Relaxed surfaces of InTi4S8 (R-3m)

Miller indices refer to the conventional cell with roughly a = 6.9 Å, c = 22.6 Å. A slab's termination, or an adsorbate's site, needn't be the most stable one. Unless it was free, the lattice is the bulk crystal's, which may come from another functional.

A (0001) slab (4 In, 32 S and 16 Ti atoms), relaxed in r2SCAN:
52
Lattice="6.8425 0 0 0 11.8516 0 0 0 28.4191" pbc="T T F"
In 0 0.009 7.351
S 1.73 1.005 9.35
S 5.112 1.005 9.35
S 3.421 3.937 9.355
S 0 3.951 9.356
S 1.697 6.925 9.355
S 5.146 6.925 9.355
S 0 9.862 9.35
S 3.421 9.886 9.362
Ti 1.729 4.955 10.733
Ti 5.114 4.955 10.733
Ti 3.421 7.881 10.742
Ti 0 1.984 10.757
Ti 3.421 2.026 10.832
Ti 0 7.859 10.807
Ti 1.711 10.866 10.77
Ti 5.132 10.866 10.77
S 0 0.006 12.174
S 1.692 2.983 12.215
S 5.15 2.983 12.215
S 0 5.908 12.208
S 3.421 5.93 12.179
S 1.722 8.896 12.209
S 5.121 8.896 12.209
S 3.421 11.842 12.218
In 0 3.963 14.225
In 3.421 9.864 14.194
S 0 1.985 16.201
S 3.421 1.969 16.245
S 1.7 4.931 16.21
S 5.143 4.931 16.21
S 0 7.897 16.24
S 3.421 7.919 16.211
S 1.729 10.844 16.204
S 5.113 10.844 16.204
Ti 1.71 2.961 17.649
Ti 5.132 2.961 17.649
Ti 3.421 5.968 17.613
Ti 0 11.801 17.588
Ti 0 5.946 17.677
Ti 1.693 8.872 17.686
Ti 5.15 8.872 17.686
Ti 3.421 11.843 17.663
S 1.691 0.97 19.069
S 5.152 0.97 19.069
S 0 3.94 19.057
S 3.421 3.965 19.069
S 1.725 6.902 19.064
S 5.118 6.902 19.064
S 0 9.89 19.065
S 3.421 9.876 19.063
In 3.421 1.966 21.068

A (0001) slab (2 In, 16 S and 8 Ti atoms), relaxed in r2SCAN with the first 9 atoms held:
26
Lattice="6.8425 0 0 -3.4213 5.9258 0 0 0 26.4282" pbc="T T F"
Ti 0 1.975 10.78
Ti 3.421 1.975 10.78
Ti -1.711 4.938 10.78
Ti 1.711 4.938 10.78
S 0 0 12.187
S -1.704 2.967 12.219
S 1.704 2.967 12.219
S 0 5.918 12.219
In 0 3.951 14.21
In 0 0 7.361
S 1.719 0.993 9.336
S 5.123 0.993 9.336
S 3.421 3.941 9.336
S 0 3.951 9.362
S 0 1.99 16.177
S 3.421 1.975 16.208
S -1.698 4.931 16.177
S 1.698 4.931 16.177
Ti 0 0 17.59
Ti 3.421 0.016 17.65
Ti 1.724 2.955 17.65
Ti 5.118 2.955 17.65
S 1.694 0.978 19.019
S 5.148 0.978 19.019
S 0 3.951 19.02
S 3.421 3.969 19.019
